Relaxed crystal structures

MgMo2Se7 (P-3m1), relaxed in r2SCAN+rVV10:
{"group": "P-3m1", "cell": {"a": 3.259, "c": 24.467}, "sites": [["Mg", "1a", 0, 0, 0], ["Mo", "2d", "1/3", "2/3", 0.2823], ["Se", "1b", 0, 0, 0.5], ["Se", "2c", 0, 0, 0.2139], ["Se", "2c", 0, 0, 0.3508], ["Se", "2d", "1/3", "2/3", 0.0772]]}

MgMo2Se7 (P1), relaxed in r2SCAN+rVV10:
{"group": "P1", "cell": {"a": 6.514, "b": 5.642, "c": 13.506, "alpha": 98.28, "beta": 83.98, "gamma": 88.72}, "sites": [["Mg", "1a", 0, 0, 0], ["Mg", "1a", 0.4683, -0.2545, 0.0448], ["Se", "1a", -0.0924, 0.3189, 0.173], ["Se", "1a", 0.8137, 0.7175, 0.1298], ["Se", "1a", 0.2634, 0.207, 0.1162], ["Se", "1a", 0.56, 0.4272, 0.872], ["Se", "1a", 0.654, 0.0288, 0.9153], ["Se", "1a", 0.2039, 0.5395, 0.9292], ["Mo", "1a", 0.358, 0.7905, 0.5229], ["Mo", "1a", 0.8594, 0.7886, 0.5223], ["Mo", "1a", 0.1105, 0.2907, 0.522], ["Mo", "1a", 0.6093, 0.2892, 0.5227], ["Se", "1a", 0.3896, 0.0783, 0.3961], ["Se", "1a", 0.8893, 0.0782, 0.3969], ["Se", "1a", 0.1396, 0.58, 0.396], ["Se", "1a", 0.6364, 0.5792, 0.3973], ["Se", "1a", 0.3317, 0.1675, 0.6489], ["Se", "1a", 0.8344, 0.1667, 0.6478], ["Se", "1a", 0.0813, 0.6672, 0.6491], ["Se", "1a", 0.5818, 0.6672, 0.6483]]}

MgSe3 (P-1), no spin, relaxed in r2SCAN+rVV10:
{"group": "P-1", "cell": {"a": 6.556, "b": 5.436, "c": 5.451, "alpha": 87.45, "beta": 100.64, "gamma": 84.52}, "sites": [["Mg", "2i", 0.2166, 0.7248, 0.1167], ["Se", "2i", 0.7503, 0.2943, 0.3825], ["Se", "2i", 0.6444, 0.7264, 0.288], ["Se", "2i", 0.1968, 0.2281, 0.0704]]}

MgMo2Se7 (P21), relaxed in r2SCAN+rVV10:
{"group": "P2_1", "cell": {"a": 5.618, "b": 6.559, "c": 50.712, "beta": 89.99}, "sites": [["Mg", "2a", 0.2501, 0.5001, 0.0201], ["Mg", "2a", 0.7503, 0.0003, 0.0575], ["Mg", "2a", 0.2509, 0.5, 0.0997], ["Mg", "2a", 0.7514, 0.0009, 0.1323], ["Se", "2a", 0.0784, 0.8906, 0.0192], ["Se", "2a", 0.4218, 0.1097, 0.0192], ["Se", "2a", 0.9231, 0.3916, 0.0589], ["Se", "2a", 0.5775, 0.6089, 0.0588], ["Se", "2a", 0.0826, 0.8879, 0.0967], ["Se", "2a", 0.4194, 0.1126, 0.0968], ["Se", "2a", 0.9191, 0.3871, 0.1369], ["Se", "2a", 0.5844, 0.614, 0.1365], ["Se", "2a", 0.1156, 0.8551, 0.1702], ["Se", "2a", 0.3894, 0.1415, 0.1716], ["Se", "2a", 0.8831, 0.844, 0.208], ["Se", "2a", 0.6181, 0.1239, 0.2097], ["Mo", "2a", 0.666, 0.3562, 0.3051], ["Mo", "2a", 0.6664, 0.8557, 0.305], ["Mo", "2a", 0.1676, 0.1056, 0.305], ["Mo", "2a", 0.1665, 0.6058, 0.3051], ["Se", "2a", 0.3325, 0.356, 0.272], ["Se", "2a", 0.3326, 0.8551, 0.272], ["Se", "2a", 0.8333, 0.1067, 0.2724], ["Se", "2a", 0.8323, 0.6051, 0.2721], ["Se", "2a", 0.3321, 0.3558, 0.3381], ["Se", "2a", 0.3327, 0.8556, 0.3381], ["Se", "2a", 0.8328, 0.1057, 0.338], ["Se", "2a", 0.8324, 0.6061, 0.3381], ["Mo", "2a", 0.3337, 0.3558, 0.435], ["Mo", "2a", 0.3337, 0.8558, 0.435], ["Mo", "2a", 0.8337, 0.1058, 0.435], ["Mo", "2a", 0.8337, 0.6058, 0.435], ["Se", "2a", 0.6678, 0.3558, 0.402], ["Se", "2a", 0.6678, 0.8558, 0.4021], ["Se", "2a", 0.1678, 0.1057, 0.4021], ["Se", "2a", 0.1678, 0.6058, 0.4021], ["Se", "2a", 0.6677, 0.3558, 0.468], ["Se", "2a", 0.6677, 0.8558, 0.468], ["Se", "2a", 0.1677, 0.1058, 0.468], ["Se", "2a", 0.1677, 0.6057, 0.468]]}

MgMo2Se7 (P1), relaxed in r2SCAN+rVV10:
{"group": "P1", "cell": {"a": 6.476, "b": 6.458, "c": 6.583, "alpha": 97.83, "beta": 95.77, "gamma": 121.71}, "sites": [["Mg", "1a", 0.661, 0.339, 0.5], ["Mo", "1a", 0.8301, 0.1202, -0.0214], ["Mo", "1a", 0.0861, 0.8653, -0.0122], ["Se", "1a", 0.8838, 0.5305, 0.1823], ["Se", "1a", 0.4986, 0.9414, 0.1966], ["Se", "1a", 0.0519, 0.4659, 0.7561], ["Se", "1a", 0.4218, 0.0414, 0.7434], ["Se", "1a", 0.7608, 0.7878, 0.7013], ["Se", "1a", 0.2972, 0.336, 0.1005], ["Se", "1a", 0.0511, 0.0999, 0.317]]}

MgMo2Se7 (P21), relaxed in r2SCAN+rVV10:
{"group": "P2_1", "cell": {"a": 5.867, "b": 6.55, "c": 46.919, "beta": 89.35}, "sites": [["Mg", "2a", 0.493, 0.0009, 0.0361], ["Mg", "2a", 0.0006, 0.5012, 0.0362], ["Mg", "2a", -0.0221, 0.0006, 0.1048], ["Mg", "2a", 0.5022, 0.5, 0.1048], ["Se", "2a", 0.3964, 0.3905, 0.0197], ["Se", "2a", 0.1, 0.8907, 0.0197], ["Se", "2a", 0.5987, 0.6095, 0.0506], ["Se", "2a", 0.8921, 0.1097, 0.0506], ["Se", "2a", 0.0924, 0.6058, 0.0917], ["Se", "2a", 0.3906, 0.105, 0.0917], ["Se", "2a", 0.8937, 0.3937, 0.1248], ["Se", "2a", 0.5832, 0.8932, 0.1248], ["Se", "2a", 0.4302, 0.322, 0.1655], ["Se", "2a", 0.0401, 0.8231, 0.1663], ["Se", "2a", 0.3419, 0.6159, 0.1895], ["Se", "2a", 0.1231, 0.1217, 0.1893], ["Mo", "2a", 0.687, 0.3319, 0.2914], ["Mo", "2a", 0.6869, 0.8313, 0.2915], ["Mo", "2a", 0.1864, 0.0822, 0.2914], ["Mo", "2a", 0.1866, 0.5819, 0.2913], ["Se", "2a", 0.3594, 0.3317, 0.2563], ["Se", "2a", 0.3588, 0.8329, 0.2565], ["Se", "2a", 0.8574, 0.0811, 0.2563], ["Se", "2a", 0.8583, 0.5817, 0.2561], ["Se", "2a", 0.3521, 0.3322, 0.3266], ["Se", "2a", 0.3517, 0.8318, 0.3266], ["Se", "2a", 0.852, 0.0818, 0.3266], ["Se", "2a", 0.8526, 0.5815, 0.3266], ["Mo", "2a", 0.3385, 0.3318, 0.4305], ["Mo", "2a", 0.3385, 0.8318, 0.4305], ["Mo", "2a", 0.8386, 0.0818, 0.4305], ["Mo", "2a", 0.8385, 0.5818, 0.4305], ["Se", "2a", 0.6731, 0.3318, 0.3953], ["Se", "2a", 0.6732, 0.8318, 0.3953], ["Se", "2a", 0.1732, 0.0818, 0.3953], ["Se", "2a", 0.1732, 0.5818, 0.3954], ["Se", "2a", 0.6668, 0.3318, 0.4656], ["Se", "2a", 0.6667, 0.8318, 0.4656], ["Se", "2a", 0.1667, 0.0818, 0.4656], ["Se", "2a", 0.1667, 0.5818, 0.4656]]}

MgMo2Se7 (P21), relaxed in r2SCAN+rVV10:
{"group": "P2_1", "cell": {"a": 6.563, "b": 5.879, "c": 48.485, "beta": 88.19}, "sites": [["Mg", "2a", 0.4862, -0.0022, 0.0351], ["Mg", "2a", -0.003, 0.4944, 0.0345], ["Mg", "2a", -0.0301, -0.0108, 0.1006], ["Mg", "2a", 0.4927, 0.5, 0.1004], ["Se", "2a", 0.3885, 0.3929, 0.0188], ["Se", "2a", 0.1039, 0.892, 0.019], ["Se", "2a", 0.6007, 0.5998, 0.0483], ["Se", "2a", 0.8781, 0.0973, 0.0487], ["Se", "2a", 0.0888, 0.5893, 0.0879], ["Se", "2a", 0.3725, 0.0983, 0.0891], ["Se", "2a", 0.8701, 0.3811, 0.1186], ["Se", "2a", 0.5808, 0.894, 0.1195], ["Se", "2a", 0.3405, 0.2653, 0.1961], ["Se", "2a", 0.3522, 0.5522, 0.1614], ["Se", "2a", 0.0463, 0.7613, 0.162], ["Se", "2a", 0.0525, 0.04, 0.1973], ["Mo", "2a", 0.2973, 0.1161, 0.2969], ["Mo", "2a", 0.797, 0.1156, 0.2971], ["Mo", "2a", 0.0474, 0.6169, 0.297], ["Mo", "2a", 0.5473, 0.6161, 0.297], ["Se", "2a", 0.306, 0.7842, 0.2629], ["Se", "2a", 0.8048, 0.7847, 0.263], ["Se", "2a", 0.0536, 0.2856, 0.2633], ["Se", "2a", 0.5564, 0.2846, 0.2631], ["Se", "2a", 0.2894, 0.7852, 0.3309], ["Se", "2a", 0.7894, 0.7842, 0.331], ["Se", "2a", 0.0397, 0.285, 0.331], ["Se", "2a", 0.5388, 0.2844, 0.331], ["Mo", "2a", 0.266, 0.7805, 0.4315], ["Mo", "2a", 0.766, 0.7805, 0.4315], ["Mo", "2a", 0.016, 0.2805, 0.4315], ["Mo", "2a", 0.516, 0.2805, 0.4315], ["Se", "2a", 0.2739, 0.112, 0.3975], ["Se", "2a", 0.7739, 0.112, 0.3975], ["Se", "2a", 0.0239, 0.612, 0.3975], ["Se", "2a", 0.5239, 0.612, 0.3975], ["Se", "2a", 0.2581, 0.1119, 0.4655], ["Se", "2a", 0.7581, 0.1119, 0.4655], ["Se", "2a", 0.0081, 0.6119, 0.4655], ["Se", "2a", 0.5081, 0.6119, 0.4655]]}

MgMo2Se7 (P1), relaxed in r2SCAN+rVV10:
{"group": "P1", "cell": {"a": 5.869, "b": 6.561, "c": 47.758, "alpha": 89.51, "beta": 89.32, "gamma": 90.01}, "sites": [["Mg", "1a", 0.5, 0, 0.0351], ["Mg", "1a", 0.011, 0.5058, 0.0348], ["Mg", "1a", -0.0229, 0.0001, 0.1008], ["Mg", "1a", 0.5053, 0.4919, 0.1031], ["Mg", "1a", 0.5192, 0.5078, 0.9633], ["Mg", "1a", 0.0049, 0.0083, 0.963], ["Mg", "1a", 0.0386, 0.5077, 0.8975], ["Mg", "1a", 0.4992, 0.008, 0.8975], ["Se", "1a", 0.4061, 0.3924, 0.0187], ["Se", "1a", 0.1085, 0.8935, 0.0181], ["Se", "1a", 0.6075, 0.6073, 0.0493], ["Se", "1a", 0.9004, 0.1117, 0.0482], ["Se", "1a", 0.1022, 0.6074, 0.0896], ["Se", "1a", 0.3968, 0.0965, 0.0898], ["Se", "1a", 0.8995, 0.382, 0.1199], ["Se", "1a", 0.5916, 0.8816, 0.1222], ["Se", "1a", 0.6126, 0.8943, 0.98], ["Se", "1a", 0.9092, 0.395, 0.98], ["Se", "1a", 0.4095, 0.1161, 0.95], ["Se", "1a", 0.1181, 0.6159, 0.9499], ["Se", "1a", 0.9158, 0.109, 0.9079], ["Se", "1a", 0.6198, 0.6085, 0.9079], ["Se", "1a", 0.119, 0.8893, 0.8767], ["Se", "1a", 0.4233, 0.3903, 0.8765], ["Se", "1a", 0.4625, 0.2992, 0.1647], ["Se", "1a", 0.3589, 0.2159, 0.2733], ["Se", "1a", 0.6748, 0.5871, 0.227], ["Se", "1a", 0.1274, 0.9477, 0.213], ["Se", "1a", 0.4939, 0.6275, 0.184], ["Se", "1a", 0.0895, 0.1776, 0.1755], ["Se", "1a", 0.3998, 0.5636, 0.2625], ["Se", "1a", 0.0144, 0.1141, 0.2542], ["Mo", "1a", 0.318, 0.2555, 0.3702], ["Mo", "1a", 0.3188, 0.7553, 0.3704], ["Mo", "1a", 0.8183, 0.5064, 0.3704], ["Mo", "1a", 0.818, 1.0055, 0.3705], ["Se", "1a", 0.6544, 0.2581, 0.3359], ["Se", "1a", 0.6533, 0.7585, 0.3358], ["Se", "1a", 0.1525, 0.5086, 0.3358], ["Se", "1a", 0.1521, 1.006, 0.336], ["Se", "1a", 0.6458, 0.254, 0.4048], ["Se", "1a", 0.6465, 0.7536, 0.405], ["Se", "1a", 0.1466, 0.5029, 0.4048], ["Se", "1a", 0.1468, 1.0037, 0.4049], ["Mo", "1a", 0.6406, 0.2472, 0.5069], ["Mo", "1a", 0.6406, 0.7472, 0.5069], ["Mo", "1a", 0.1406, 0.4972, 0.5069], ["Mo", "1a", 0.1406, 0.9972, 0.5069], ["Se", "1a", 0.3124, 0.2494, 0.4724], ["Se", "1a", 0.3124, 0.7493, 0.4724], ["Se", "1a", 0.8124, 0.4993, 0.4724], ["Se", "1a", 0.8124, 0.9994, 0.4724], ["Se", "1a", 0.3058, 0.2451, 0.5414], ["Se", "1a", 0.3058, 0.7451, 0.5414], ["Se", "1a", 0.8057, 0.4951, 0.5414], ["Se", "1a", 0.8057, 0.9951, 0.5414], ["Mo", "1a", 0.2919, 0.2387, 0.6435], ["Mo", "1a", 0.2919, 0.7387, 0.6435], ["Mo", "1a", 0.7919, 0.4887, 0.6435], ["Mo", "1a", 0.7919, 0.9887, 0.6435], ["Se", "1a", 0.6267, 0.2408, 0.609], ["Se", "1a", 0.6267, 0.7408, 0.609], ["Se", "1a", 0.1267, 0.4908, 0.609], ["Se", "1a", 0.1267, 0.9908, 0.609], ["Se", "1a", 0.6201, 0.2365, 0.678], ["Se", "1a", 0.6201, 0.7365, 0.678], ["Se", "1a", 0.1201, 0.4865, 0.678], ["Se", "1a", 0.12, 0.9865, 0.678], ["Mo", "1a", 0.6141, 0.2307, 0.7801], ["Mo", "1a", 0.6149, 0.7305, 0.78], ["Mo", "1a", 0.1148, 0.48, 0.7799], ["Mo", "1a", 0.113, 0.9797, 0.78], ["Se", "1a", 0.2861, 0.2317, 0.7455], ["Se", "1a", 0.2866, 0.7325, 0.7455], ["Se", "1a", 0.7862, 0.4825, 0.7455], ["Se", "1a", 0.7852, 0.9828, 0.7455], ["Se", "1a", 0.278, 0.227, 0.8143], ["Se", "1a", 0.2799, 0.7279, 0.8143], ["Se", "1a", 0.7818, 0.4785, 0.8146], ["Se", "1a", 0.7778, 0.9788, 0.8147]]}

MgMo2Se7 (P21/c), relaxed in r2SCAN+rVV10:
{"group": "P2_1/c", "cell": {"a": 47.169, "b": 6.559, "c": 5.905, "beta": 93.82}, "sites": [["Mg", "4e", 0.0373, 0.0118, 0.3478], ["Mg", "4e", 0.1034, 0.5142, 0.3812], ["Mo", "4e", 0.291, 0.1253, 0.6303], ["Mo", "4e", 0.2911, 0.6257, 0.6297], ["Mo", "4e", 0.4303, 0.125, 0.7218], ["Mo", "4e", 0.4303, 0.625, 0.7218], ["Se", "4e", 0.0202, 0.1066, 0.7368], ["Se", "4e", 0.0503, 0.6143, 0.4599], ["Se", "4e", 0.0926, 0.1087, 0.4748], ["Se", "4e", 0.1232, 0.6079, 0.7807], ["Se", "4e", 0.1676, 0.0727, 0.8916], ["Se", "4e", 0.1904, 0.1272, 0.5654], ["Se", "4e", 0.2559, 0.6249, 0.2801], ["Se", "4e", 0.2562, 0.1236, 0.2803], ["Se", "4e", 0.3259, 0.1247, 0.3176], ["Se", "4e", 0.3259, 0.6245, 0.3172], ["Se", "4e", 0.3954, 0.125, 0.0344], ["Se", "4e", 0.3954, 0.625, 0.0344], ["Se", "4e", 0.4653, 0.125, 0.0716], ["Se", "4e", 0.4653, 0.625, 0.0716]]}
